Relaxed structures from a DFT study of the reaction Ge (second layer) + Si (top layer) → Ge (top layer) + Si (second layer) (direct exchange between the top two layers; the two bonded atoms swap places directly, with no adatom or vacancy to help) on Cl-covered Si(001)-2×1, strained by +3.0% in its plane

They can include metastable forms and reference structures, such as a clean host or a free molecule. Learned potentials proposed many of the starting structures, and made any amorphous part.

A slab (Cl16GeH32Si111), relaxed in r2SCAN+rVV10 with the first 64 atoms held:
160
Lattice="15.836 0 0 0 15.836 0 0 0 22.5" pbc="T T F"
H 1.98 0.826 6
H 5.939 0.826 6
H 9.898 0.826 6
H 13.857 0.826 6
H 1.98 3.134 6
H 5.939 3.134 6
H 9.898 3.134 6
H 13.857 3.134 6
H 1.98 4.785 6
H 5.939 4.785 6
H 9.898 4.785 6
H 13.857 4.785 6
H 1.98 7.093 6
H 5.939 7.093 6
H 9.898 7.093 6
H 13.857 7.093 6
H 1.98 8.743 6
H 5.939 8.743 6
H 9.898 8.743 6
H 13.857 8.743 6
H 1.98 11.052 6
H 5.939 11.052 6
H 9.898 11.052 6
H 13.857 11.052 6
H 1.98 12.703 6
H 5.939 12.703 6
H 9.898 12.703 6
H 13.857 12.703 6
H 1.98 15.011 6
H 5.939 15.011 6
H 9.898 15.011 6
H 13.857 15.011 6
Si 1.98 1.98 6.943
Si 5.939 1.98 6.943
Si 9.898 1.98 6.943
Si 13.857 1.98 6.943
Si 1.98 5.939 6.943
Si 5.939 5.939 6.943
Si 9.898 5.939 6.943
Si 13.857 5.939 6.943
Si 1.98 9.898 6.943
Si 5.939 9.898 6.943
Si 9.898 9.898 6.943
Si 13.857 9.898 6.943
Si 1.98 13.857 6.943
Si 5.939 13.857 6.943
Si 9.898 13.857 6.943
Si 13.857 13.857 6.943
Si 0 1.98 8.273
Si 3.959 1.98 8.273
Si 7.918 1.98 8.273
Si 11.877 1.98 8.273
Si 0 5.939 8.273
Si 3.959 5.939 8.273
Si 7.918 5.939 8.273
Si 11.877 5.939 8.273
Si 0 9.898 8.273
Si 3.959 9.898 8.273
Si 7.918 9.898 8.273
Si 11.877 9.898 8.273
Si 0 13.857 8.273
Si 3.959 13.857 8.273
Si 7.918 13.857 8.273
Si 11.877 13.857 8.273
Si 3.992 0 9.601
Si 7.887 0 9.601
Si 11.909 0 9.6
Si 15.805 0 9.6
Si 3.989 3.958 9.599
Si 7.886 3.96 9.602
Si 11.909 3.958 9.6
Si 15.803 3.959 9.6
Si 3.989 7.919 9.599
Si 7.886 7.917 9.602
Si 11.909 7.919 9.6
Si 15.803 7.918 9.6
Si 3.992 11.877 9.601
Si 7.887 11.877 9.601
Si 11.909 11.877 9.6
Si 15.805 11.877 9.6
Si 1.98 0 10.838
Si 9.899 0.001 10.839
Si 1.978 3.958 10.838
Si 9.899 3.959 10.839
Si 1.978 7.919 10.838
Si 9.899 7.918 10.84
Si 1.98 11.877 10.838
Si 9.899 11.876 10.839
Si 5.94 0.001 11.018
Si 13.858 -0.001 11.015
Si 5.935 3.957 11.015
Si 13.856 3.959 11.017
Si 5.935 7.92 11.015
Si 13.856 7.918 11.017
Si 5.94 11.876 11.018
Si 13.858 11.878 11.015
Si 1.979 1.979 12.124
Si 9.899 1.98 12.127
Si 1.971 5.939 12.122
Si 9.912 5.938 12.12
Si 1.979 9.898 12.124
Si 9.9 9.897 12.127
Si 1.981 13.857 12.124
Si 9.9 13.857 12.123
Si 5.939 1.98 12.395
Si 13.858 1.978 12.389
Si 5.91 5.939 12.38
Si 13.856 5.939 12.394
Si 5.94 9.897 12.395
Si 13.858 9.899 12.389
Si 5.939 13.857 12.391
Si 13.858 13.856 12.39
Si 0.114 1.979 13.596
Si 3.844 1.979 13.597
Si 8.034 1.971 13.602
Si 11.767 1.977 13.596
Si 0.111 5.938 13.598
Si 3.831 5.939 13.594
Ge 8.017 5.939 13.629
Si 11.764 5.939 13.599
Si 0.115 9.899 13.596
Si 3.844 9.898 13.597
Si 8.035 9.906 13.602
Si 11.768 9.901 13.597
Si 0.115 13.856 13.595
Si 3.845 13.857 13.597
Si 8.034 13.857 13.594
Si 11.765 13.856 13.595
Si 0.758 0 14.769
Si 3.2 0 14.77
Si 8.694 3.925 14.8
Si 0.756 3.958 14.77
Si 3.197 3.958 14.768
Si 11.132 3.953 14.774
Si 0.756 7.919 14.769
Si 3.197 7.919 14.768
Si 11.132 7.924 14.775
Si 8.694 7.953 14.8
Si 0.759 11.878 14.769
Si 3.201 11.877 14.769
Si 8.679 11.884 14.769
Si 11.121 11.879 14.77
Si 8.679 15.829 14.769
Si 11.121 15.834 14.769
Cl 0.082 -0.001 16.716
Cl 3.875 0 16.717
Cl 11.796 0 16.717
Cl 0.082 3.957 16.718
Cl 3.878 3.962 16.714
Cl 11.828 3.958 16.715
Cl 0.081 7.919 16.717
Cl 3.878 7.915 16.714
Cl 11.827 7.918 16.716
Cl 0.086 11.878 16.717
Cl 3.876 11.877 16.717
Cl 8.002 11.886 16.716
Cl 11.795 11.878 16.718
Cl 8.003 15.826 16.716
Cl 8.037 3.914 16.752
Cl 8.037 7.963 16.753

A slab (Cl16GeH32Si111), relaxed in r2SCAN+rVV10 with the first 64 atoms held:
160
Lattice="15.836 0 0 0 15.836 0 0 0 22.5" pbc="T T F"
H 1.98 0.826 6
H 5.939 0.826 6
H 9.898 0.826 6
H 13.857 0.826 6
H 1.98 3.134 6
H 5.939 3.134 6
H 9.898 3.134 6
H 13.857 3.134 6
H 1.98 4.785 6
H 5.939 4.785 6
H 9.898 4.785 6
H 13.857 4.785 6
H 1.98 7.093 6
H 5.939 7.093 6
H 9.898 7.093 6
H 13.857 7.093 6
H 1.98 8.743 6
H 5.939 8.743 6
H 9.898 8.743 6
H 13.857 8.743 6
H 1.98 11.052 6
H 5.939 11.052 6
H 9.898 11.052 6
H 13.857 11.052 6
H 1.98 12.703 6
H 5.939 12.703 6
H 9.898 12.703 6
H 13.857 12.703 6
H 1.98 15.011 6
H 5.939 15.011 6
H 9.898 15.011 6
H 13.857 15.011 6
Si 1.98 1.98 6.943
Si 5.939 1.98 6.943
Si 9.898 1.98 6.943
Si 13.857 1.98 6.943
Si 1.98 5.939 6.943
Si 5.939 5.939 6.943
Si 9.898 5.939 6.943
Si 13.857 5.939 6.943
Si 1.98 9.898 6.943
Si 5.939 9.898 6.943
Si 9.898 9.898 6.943
Si 13.857 9.898 6.943
Si 1.98 13.857 6.943
Si 5.939 13.857 6.943
Si 9.898 13.857 6.943
Si 13.857 13.857 6.943
Si 0 1.98 8.273
Si 3.959 1.98 8.273
Si 7.918 1.98 8.273
Si 11.877 1.98 8.273
Si 0 5.939 8.273
Si 3.959 5.939 8.273
Si 7.918 5.939 8.273
Si 11.877 5.939 8.273
Si 0 9.898 8.273
Si 3.959 9.898 8.273
Si 7.918 9.898 8.273
Si 11.877 9.898 8.273
Si 0 13.857 8.273
Si 3.959 13.857 8.273
Si 7.918 13.857 8.273
Si 11.877 13.857 8.273
Si 3.991 0 9.6
Si 7.886 0 9.601
Si 11.91 0 9.6
Si 15.804 0 9.6
Si 3.99 3.958 9.599
Si 7.887 3.959 9.601
Si 11.91 3.958 9.6
Si 15.805 3.959 9.6
Si 3.991 7.918 9.602
Si 7.886 7.918 9.602
Si 11.906 7.918 9.603
Si 15.803 7.918 9.601
Si 3.99 11.878 9.599
Si 7.887 11.877 9.601
Si 11.91 11.878 9.6
Si 15.805 11.878 9.6
Si 1.98 0 10.838
Si 9.899 0 10.837
Si 1.979 3.959 10.838
Si 9.9 3.958 10.839
Si 1.979 7.918 10.839
Si 9.894 7.918 10.845
Si 1.98 11.877 10.838
Si 9.9 11.878 10.839
Si 5.938 0 11.016
Si 13.857 0 11.016
Si 5.937 3.956 11.014
Si 13.858 3.957 11.015
Si 5.94 7.918 11.019
Si 13.855 7.918 11.017
Si 5.937 11.88 11.014
Si 13.858 11.879 11.015
Si 1.98 1.979 12.124
Si 9.899 1.979 12.124
Si 1.979 5.938 12.124
Si 9.896 5.935 12.13
Si 1.979 9.898 12.124
Si 9.896 9.901 12.129
Si 1.98 13.857 12.124
Si 9.899 13.858 12.124
Si 5.937 1.978 12.391
Si 13.857 1.979 12.391
Si 5.932 5.933 12.389
Si 13.857 5.935 12.39
Si 5.932 9.903 12.39
Si 13.858 9.9 12.389
Si 5.938 13.858 12.392
Si 13.857 13.857 12.39
Si 0.115 1.979 13.596
Si 3.844 1.979 13.597
Si 8.033 1.972 13.594
Si 11.763 1.978 13.596
Si 0.114 5.938 13.596
Si 3.841 5.937 13.598
Si 8.023 5.9 13.59
Si 11.767 5.933 13.599
Si 0.114 9.898 13.596
Si 3.842 9.899 13.598
Si 8.023 9.936 13.591
Si 11.767 9.903 13.598
Si 0.115 13.857 13.596
Si 3.844 13.857 13.597
Si 8.033 13.863 13.594
Si 11.764 13.858 13.595
Si 0.758 0 14.768
Si 3.199 0 14.769
Si 8.677 0 14.768
Si 11.118 0 14.77
Si 8.676 3.941 14.775
Si 0.757 3.958 14.769
Si 3.199 3.958 14.771
Si 11.118 3.954 14.773
Si 0.758 7.918 14.768
Si 3.2 7.918 14.771
Ge 8.689 7.918 14.773
Si 11.172 7.918 14.781
Si 0.757 11.878 14.769
Si 3.198 11.878 14.771
Si 8.678 11.896 14.775
Si 11.12 11.882 14.772
Cl 0.081 -0.001 16.715
Cl 3.873 0.001 16.717
Cl 7.998 0 16.714
Cl 11.793 0 16.718
Cl 8.001 3.945 16.72
Cl 0.079 3.958 16.716
Cl 3.873 3.959 16.718
Cl 11.794 3.955 16.72
Cl 0.083 7.918 16.715
Cl 3.871 7.918 16.717
Cl 11.857 7.919 16.72
Cl 0.079 11.877 16.716
Cl 3.872 11.879 16.719
Cl 8.009 11.89 16.722
Cl 11.796 11.882 16.719
Cl 7.979 7.917 16.821

A slab (Cl16GeH32Si111), relaxed in r2SCAN+rVV10 with the first 64 atoms held:
160
Lattice="15.836 0 0 0 15.836 0 0 0 22.5" pbc="T T F"
H 1.98 0.826 6
H 5.939 0.826 6
H 9.898 0.826 6
H 13.857 0.826 6
H 1.98 3.134 6
H 5.939 3.134 6
H 9.898 3.134 6
H 13.857 3.134 6
H 1.98 4.785 6
H 5.939 4.785 6
H 9.898 4.785 6
H 13.857 4.785 6
H 1.98 7.093 6
H 5.939 7.093 6
H 9.898 7.093 6
H 13.857 7.093 6
H 1.98 8.743 6
H 5.939 8.743 6
H 9.898 8.743 6
H 13.857 8.743 6
H 1.98 11.052 6
H 5.939 11.052 6
H 9.898 11.052 6
H 13.857 11.052 6
H 1.98 12.703 6
H 5.939 12.703 6
H 9.898 12.703 6
H 13.857 12.703 6
H 1.98 15.011 6
H 5.939 15.011 6
H 9.898 15.011 6
H 13.857 15.011 6
Si 1.98 1.98 6.943
Si 5.939 1.98 6.943
Si 9.898 1.98 6.943
Si 13.857 1.98 6.943
Si 1.98 5.939 6.943
Si 5.939 5.939 6.943
Si 9.898 5.939 6.943
Si 13.857 5.939 6.943
Si 1.98 9.898 6.943
Si 5.939 9.898 6.943
Si 9.898 9.898 6.943
Si 13.857 9.898 6.943
Si 1.98 13.857 6.943
Si 5.939 13.857 6.943
Si 9.898 13.857 6.943
Si 13.857 13.857 6.943
Si 0 1.98 8.273
Si 3.959 1.98 8.273
Si 7.918 1.98 8.273
Si 11.877 1.98 8.273
Si 0 5.939 8.273
Si 3.959 5.939 8.273
Si 7.918 5.939 8.273
Si 11.877 5.939 8.273
Si 0 9.898 8.273
Si 3.959 9.898 8.273
Si 7.918 9.898 8.273
Si 11.877 9.898 8.273
Si 0 13.857 8.273
Si 3.959 13.857 8.273
Si 7.918 13.857 8.273
Si 11.877 13.857 8.273
Si 3.99 -0.001 9.599
Si 7.887 0 9.601
Si 11.91 -0.001 9.6
Si 15.805 0 9.6
Si 3.991 3.959 9.602
Si 7.886 3.959 9.602
Si 11.906 3.959 9.604
Si 15.803 3.959 9.601
Si 3.99 7.919 9.599
Si 7.887 7.918 9.601
Si 11.91 7.919 9.6
Si 15.805 7.918 9.6
Si 3.991 11.877 9.6
Si 7.886 11.877 9.601
Si 11.91 11.877 9.6
Si 15.804 11.877 9.6
Si 1.98 0 10.838
Si 9.9 -0.001 10.839
Si 1.979 3.959 10.839
Si 9.894 3.959 10.845
Si 1.98 7.918 10.838
Si 9.9 7.919 10.839
Si 1.98 11.877 10.838
Si 9.899 11.877 10.837
Si 5.94 3.959 11.019
Si 13.855 3.959 11.018
Si 5.937 7.921 11.014
Si 13.858 7.92 11.015
Si 5.938 11.877 11.016
Si 13.857 11.877 11.016
Si 5.937 15.833 11.014
Si 13.858 15.834 11.015
Si 1.979 1.979 12.124
Si 9.896 1.976 12.129
Si 1.979 5.939 12.124
Si 9.896 5.942 12.129
Si 1.98 9.898 12.124
Si 9.899 9.899 12.124
Si 1.98 13.856 12.124
Si 9.899 13.856 12.124
Si 5.932 1.974 12.389
Si 13.858 1.976 12.39
Si 5.932 5.944 12.389
Si 13.858 5.942 12.39
Si 5.938 9.899 12.391
Si 13.857 9.898 12.391
Si 5.937 13.855 12.391
Si 13.857 13.856 12.391
Si 8.023 1.941 13.59
Si 0.114 1.979 13.596
Si 3.842 1.978 13.598
Si 11.767 1.974 13.598
Si 0.114 5.939 13.596
Si 3.841 5.939 13.598
Si 11.767 5.945 13.598
Si 8.023 5.977 13.591
Si 0.115 9.898 13.596
Si 3.844 9.898 13.597
Si 8.033 9.904 13.594
Si 11.763 9.899 13.596
Si 8.033 13.85 13.594
Si 0.115 13.856 13.596
Si 3.844 13.856 13.598
Si 11.763 13.855 13.596
Si 0.757 -0.001 14.769
Si 3.199 -0.001 14.771
Si 0.758 3.959 14.768
Si 3.2 3.959 14.771
Ge 8.689 3.959 14.772
Si 11.172 3.959 14.781
Si 0.758 7.918 14.769
Si 3.199 7.919 14.771
Si 8.677 7.937 14.775
Si 11.119 7.923 14.773
Si 0.758 11.877 14.769
Si 3.2 11.877 14.77
Si 8.678 11.877 14.768
Si 11.119 11.877 14.77
Si 8.677 15.818 14.775
Si 11.119 15.831 14.772
Cl 0.079 -0.001 16.716
Cl 3.872 0 16.719
Cl 0.084 3.958 16.716
Cl 3.87 3.96 16.719
Cl 11.858 3.959 16.72
Cl 0.08 7.918 16.716
Cl 3.875 7.919 16.718
Cl 8.003 7.931 16.721
Cl 11.794 7.923 16.72
Cl 0.083 11.876 16.716
Cl 3.872 11.877 16.718
Cl 7.999 11.877 16.714
Cl 11.793 11.878 16.718
Cl 8.003 15.823 16.72
Cl 11.795 15.832 16.719
Cl 7.979 3.959 16.821

A slab (Cl16GeH32Si111), relaxed in r2SCAN+rVV10 with the first 64 atoms held:
160
Lattice="15.836 0 0 0 15.836 0 0 0 25" pbc="T T F"
H 1.98 0.826 6
H 5.939 0.826 6
H 9.898 0.826 6
H 13.857 0.826 6
H 1.98 3.134 6
H 5.939 3.134 6
H 9.898 3.134 6
H 13.857 3.134 6
H 1.98 4.785 6
H 5.939 4.785 6
H 9.898 4.785 6
H 13.857 4.785 6
H 1.98 7.093 6
H 5.939 7.093 6
H 9.898 7.093 6
H 13.857 7.093 6
H 1.98 8.743 6
H 5.939 8.743 6
H 9.898 8.743 6
H 13.857 8.743 6
H 1.98 11.052 6
H 5.939 11.052 6
H 9.898 11.052 6
H 13.857 11.052 6
H 1.98 12.703 6
H 5.939 12.703 6
H 9.898 12.703 6
H 13.857 12.703 6
H 1.98 15.011 6
H 5.939 15.011 6
H 9.898 15.011 6
H 13.857 15.011 6
Si 1.98 1.98 6.942
Si 5.939 1.98 6.942
Si 9.898 1.98 6.942
Si 13.857 1.98 6.942
Si 1.98 5.939 6.942
Si 5.939 5.939 6.942
Si 9.898 5.939 6.942
Si 13.857 5.939 6.942
Si 1.98 9.898 6.942
Si 5.939 9.898 6.942
Si 9.898 9.898 6.942
Si 13.857 9.898 6.942
Si 1.98 13.857 6.942
Si 5.939 13.857 6.942
Si 9.898 13.857 6.942
Si 13.857 13.857 6.942
Si 0 1.98 8.273
Si 3.959 1.98 8.273
Si 7.918 1.98 8.273
Si 11.877 1.98 8.273
Si 0 5.939 8.273
Si 3.959 5.939 8.273
Si 7.918 5.939 8.273
Si 11.877 5.939 8.273
Si 0 9.898 8.273
Si 3.959 9.898 8.273
Si 7.918 9.898 8.273
Si 11.877 9.898 8.273
Si 0 13.857 8.273
Si 3.959 13.857 8.273
Si 7.918 13.857 8.273
Si 11.877 13.857 8.273
Si 3.992 0 9.601
Si 7.887 0 9.601
Si 11.909 0 9.6
Si 15.805 0 9.6
Si 3.989 3.958 9.599
Si 7.886 3.96 9.602
Si 11.909 3.958 9.6
Si 15.803 3.959 9.6
Si 3.989 7.919 9.599
Si 7.886 7.917 9.602
Si 11.909 7.919 9.6
Si 15.803 7.918 9.6
Si 3.992 11.877 9.601
Si 7.887 11.877 9.601
Si 11.909 11.877 9.6
Si 15.805 11.877 9.6
Si 1.98 0 10.838
Si 9.899 0.001 10.839
Si 1.978 3.959 10.838
Si 9.899 3.959 10.839
Si 1.978 7.919 10.838
Si 9.899 7.918 10.839
Si 1.98 11.877 10.838
Si 9.899 11.876 10.839
Si 5.94 0.001 11.018
Si 13.858 -0.001 11.015
Si 5.935 3.957 11.015
Si 13.856 3.959 11.017
Si 5.935 7.92 11.015
Si 13.856 7.918 11.017
Si 5.94 11.876 11.018
Si 13.858 11.878 11.015
Si 1.979 1.979 12.124
Si 9.899 1.98 12.127
Si 1.971 5.939 12.122
Si 9.912 5.938 12.119
Si 1.979 9.898 12.124
Si 9.899 9.897 12.127
Si 1.98 13.857 12.124
Si 9.899 13.856 12.123
Si 5.939 1.98 12.395
Si 13.859 1.978 12.39
Si 5.91 5.939 12.38
Si 13.856 5.938 12.394
Si 5.939 9.897 12.395
Si 13.858 9.899 12.39
Si 5.939 13.857 12.392
Si 13.858 13.857 12.39
Si 0.115 1.979 13.596
Si 3.843 1.979 13.597
Si 8.035 1.971 13.602
Si 11.767 1.977 13.596
Si 0.111 5.938 13.598
Si 3.831 5.938 13.593
Ge 8.018 5.939 13.629
Si 11.764 5.939 13.598
Si 0.115 9.898 13.596
Si 3.844 9.898 13.597
Si 8.035 9.906 13.602
Si 11.767 9.9 13.596
Si 0.115 13.856 13.596
Si 3.845 13.856 13.597
Si 8.034 13.856 13.594
Si 11.765 13.857 13.594
Si 0.759 0 14.769
Si 3.2 0 14.769
Si 8.694 3.924 14.8
Si 0.756 3.958 14.77
Si 3.197 3.958 14.769
Si 11.132 3.954 14.774
Si 0.756 7.919 14.769
Si 3.197 7.919 14.768
Si 11.132 7.923 14.775
Si 8.694 7.953 14.8
Si 0.759 11.877 14.769
Si 3.2 11.877 14.77
Si 8.68 11.884 14.769
Si 11.121 11.879 14.769
Si 8.68 15.829 14.769
Si 11.121 15.834 14.769
Cl 0.081 -0.001 16.716
Cl 3.876 0.001 16.717
Cl 11.798 -0.001 16.716
Cl 0.082 3.957 16.718
Cl 3.877 3.963 16.715
Cl 11.828 3.959 16.715
Cl 0.082 7.919 16.717
Cl 3.878 7.915 16.714
Cl 11.828 7.919 16.716
Cl 0.084 11.877 16.717
Cl 3.875 11.877 16.718
Cl 8.003 11.885 16.716
Cl 11.797 11.879 16.716
Cl 8.004 15.826 16.716
Cl 8.039 3.915 16.753
Cl 8.039 7.962 16.754
